Relaxed point defects in Zr3TiN4 (R-3m)

Each is one defect in a periodic cell, named by the atoms that it adds and removes. Nearby atoms may have rearranged, and its site needn't be the most stable one. Unless it was free, the lattice is the bulk crystal's, which may come from another functional.

One interstitial Ne atom (N36NeTi9Zr27), relaxed in r2SCAN with the lattice free:
73
Lattice="-4.8125 -8.3423 -0.0086 -9.6249 0 0 4.8125 -0.9377 -10.4658" pbc="T T T"
Zr -3.206 -9.274 -10.472
Zr -8.019 -6.512 -10.468
Zr -3.206 -3.719 -10.459
N -6.42 -7.423 -9.125
N -3.206 -7.427 -9.138
N 0.007 -7.423 -9.125
N 1.606 -4.664 -9.13
N -4.813 -4.649 -9.13
N -1.6 -4.649 -9.13
N -3.206 -1.873 -9.112
N -0.006 -1.875 -9.131
N 3.218 -1.875 -9.131
Zr -8.019 -8.371 -7.764
Zr -4.831 -8.347 -7.812
Zr -1.582 -8.347 -7.812
Zr -6.403 -5.572 -7.755
Zr -3.206 -5.58 -7.812
Zr -0.01 -5.572 -7.755
Zr -4.806 -2.803 -7.783
Zr -1.607 -2.803 -7.783
Zr 1.606 -2.828 -7.815
N 1.606 -0.96 -6.871
N -3.206 -3.723 -6.457
N -8.019 -6.503 -6.431
N -4.809 -6.492 -6.443
N -1.604 -6.492 -6.443
N -6.412 -3.732 -6.448
N -0.001 -3.732 -6.448
N -4.811 -0.947 -6.434
N -1.602 -0.947 -6.434
Ti -3.206 -7.054 -5.279
Ti -4.838 -4.657 -5.255
Ti -1.575 -4.657 -5.255
Ti -6.131 -2.06 -5.283
Ti -0.282 -2.06 -5.283
Ti -9.631 -7.442 -5.236
Ti -6.407 -7.442 -5.236
Ti -8.019 -4.609 -5.249
Ti -3.206 -1.81 -5.239
Ne 1.606 -0.89 -4.809
N -8.019 -8.358 -4.044
N -11.051 -8.234 -3.958
N -4.987 -8.234 -3.958
N -9.632 -5.56 -4.032
N -6.406 -5.56 -4.032
N -3.206 -5.539 -4.025
N -8.019 -2.967 -3.995
N -4.793 -2.8 -4.031
N -1.62 -2.8 -4.031
Zr -11.215 -6.482 -2.66
Zr -8.019 -6.495 -2.728
Zr -4.823 -6.482 -2.66
Zr -9.614 -3.72 -2.66
Zr -6.424 -3.72 -2.66
Zr -3.206 -3.711 -2.73
Zr -4.794 -0.92 -2.664
Zr -1.619 -0.92 -2.664
Zr -8.019 -0.933 -2.533
N -12.831 -7.402 -1.366
N -9.618 -7.414 -1.36
N -6.42 -7.414 -1.36
N -11.241 -4.634 -1.357
N -8.019 -4.648 -1.353
N -4.797 -4.634 -1.357
N -9.63 -1.861 -1.35
N -6.407 -1.861 -1.35
N -3.206 -1.868 -1.342
Zr -9.624 -5.558 -0.017
Zr -6.414 -5.558 -0.017
Zr -11.216 -2.79 -0.029
Zr -4.822 -2.79 -0.029
Zr -9.61 -0.005 -0.015
Zr -6.428 -0.005 -0.015
